Relaxed structures: Pm-3m MgAg(100) on Pmc21 AlGaN2(010) [wurtzite (10-10)]

3 cells of MgAg(100) on 2 of AlGaN2(010), with [010] along [100]; the film is strained by +3.2% and −4.4% in the plane and +0.9% along its normal. The learned potential PET-MAD placed the film on the substrate, for up to three pairs of terminations. DFT then relaxed up to 6 Å on each side of the interface, with the rest of the substrate held and the rest of the film rigid, and the same atoms of each slab alone.

The strained slab of Pm-3m MgAg(100) alone (12 Ag and 12 Mg atoms), relaxed in r2SCAN+rVV10:
24
Lattice="3.1415 0 0 0 10.1755 0 0 0 25.6" pbc="T T F"
Mg 1.58 0.393 7.06
Mg 1.58 3.785 7.059
Mg 1.579 7.182 7.06
Ag 0.009 2.09 8.622
Ag 0.009 5.482 8.618
Ag 0.009 8.875 8.627
Mg 1.58 0.395 10.309
Mg 1.58 3.787 10.306
Mg 1.58 7.176 10.307
Ag 0.009 2.09 11.968
Ag 0.009 5.481 11.968
Ag 0.009 8.873 11.968
Mg 1.58 0.394 13.625
Mg 1.58 3.785 13.625
Mg 1.58 7.177 13.625
Ag 0.007 2.091 15.253
Ag 0.007 5.482 15.253
Ag 0.007 8.874 15.253
Mg 1.579 0.393 16.927
Mg 1.579 3.785 16.927
Mg 1.579 7.177 16.927
Ag 0.008 2.09 18.494
Ag 0.008 5.482 18.494
Ag 0.008 8.874 18.494

The interface (12 Ag, 16 Al, 16 Ga, 12 Mg and 32 N atoms), relaxed in r2SCAN+rVV10:
88
Lattice="3.1415 0 0 0 10.1755 0 0 0 48" pbc="T T F"
N 0 1.965 7.319
N 0 7.053 7.319
Ga 3.141 0.17 7.532
Ga 3.141 5.258 7.532
Al 1.572 2.531 8.081
Al 1.572 7.619 8.081
N 1.571 4.422 8.187
N 1.571 9.51 8.187
N 1.57 1.895 9.923
N 1.57 6.983 9.923
Al 1.571 0.012 10.007
Al 1.571 5.1 10.007
N 3.141 4.499 10.832
N 3.141 9.587 10.832
Ga 3.141 2.53 10.85
Ga 3.141 7.618 10.85
Ga 0 0.002 12.69
N 0 1.963 12.719
Ga 0 5.09 12.69
N 0 7.051 12.719
Al 1.571 2.544 13.591
N 1.571 4.433 13.628
Al 1.571 7.632 13.591
N 1.571 9.52 13.628
Al 1.571 0 15.393
N 1.571 1.889 15.356
Al 1.571 5.088 15.393
N 1.571 6.976 15.356
Ga 0 2.546 16.295
N 0 4.507 16.266
Ga 0 7.634 16.295
N 0 9.595 16.266
Ga 0 0.002 18.125
Ga 0 5.09 18.125
N 0 1.963 18.154
N 0 7.051 18.154
Al 1.571 2.544 19.026
Al 1.571 7.632 19.026
N 1.571 4.433 19.063
N 1.571 9.52 19.063
Al 1.571 0 20.829
N 1.571 1.889 20.791
Al 1.571 5.088 20.829
N 1.571 6.976 20.791
Ga 0 2.546 21.73
N 0 4.507 21.701
Ga 0 7.634 21.73
N 0 9.595 21.701
N 0 1.958 23.584
Ga 0 5.086 23.565
N 0 7.044 23.587
Ga 0 10.171 23.556
Al 1.571 2.547 24.434
Al 1.571 7.635 24.446
N 1.571 4.432 24.502
N 1.571 9.521 24.479
N 1.571 1.867 26.212
N 1.571 6.963 26.226
Al 1.571 5.069 26.301
Al 1.571 10.147 26.271
Ga 0 2.569 27.072
N 0.001 4.485 27.132
Ga 0 7.665 27.13
N 0 9.557 27.071
Ag 0.003 5.828 29.055
Ag 0.003 0.013 29.202
Ag 0.005 2.938 29.601
Mg 1.575 7.871 30.338
Mg 1.575 1.235 31.075
Mg 1.575 4.706 31.08
Ag 0.005 9.452 32.27
Ag 0.005 6.5 32.508
Ag 0.005 2.991 32.633
Mg 1.576 1.285 34.195
Mg 1.576 4.677 34.195
Mg 1.576 8.069 34.195
Ag 0.005 2.981 35.852
Ag 0.005 6.373 35.852
Ag 0.005 9.765 35.852
Mg 1.576 1.285 37.463
Mg 1.576 4.676 37.463
Mg 1.576 8.068 37.463
Ag 0.005 2.982 39.138
Ag 0.005 6.374 39.138
Ag 0.005 9.766 39.138
Mg 1.575 1.285 40.7
Mg 1.575 4.677 40.7
Mg 1.575 8.069 40.7

The strained slab of Pm-3m MgAg(100) alone (12 Ag and 12 Mg atoms), relaxed in r2SCAN+rVV10:
24
Lattice="3.1415 0 0 0 10.1755 0 0 0 25.6" pbc="T T F"
Ag 0.008 2.961 7.113
Ag 0.008 6.353 7.113
Ag 0.008 9.744 7.113
Mg 1.579 1.263 8.68
Mg 1.579 4.655 8.68
Mg 1.579 8.047 8.68
Ag 0.007 2.96 10.354
Ag 0.007 6.352 10.354
Ag 0.007 9.743 10.354
Mg 1.579 1.263 11.982
Mg 1.579 4.655 11.982
Mg 1.579 8.047 11.982
Ag 0.008 2.959 13.639
Ag 0.008 6.351 13.639
Ag 0.008 9.743 13.639
Mg 1.579 1.263 15.251
Mg 1.579 4.655 15.251
Mg 1.579 8.046 15.251
Ag 0.008 2.961 16.926
Ag 0.008 6.352 16.926
Ag 0.008 9.744 16.926
Mg 1.578 1.263 18.487
Mg 1.578 4.655 18.487
Mg 1.578 8.047 18.487
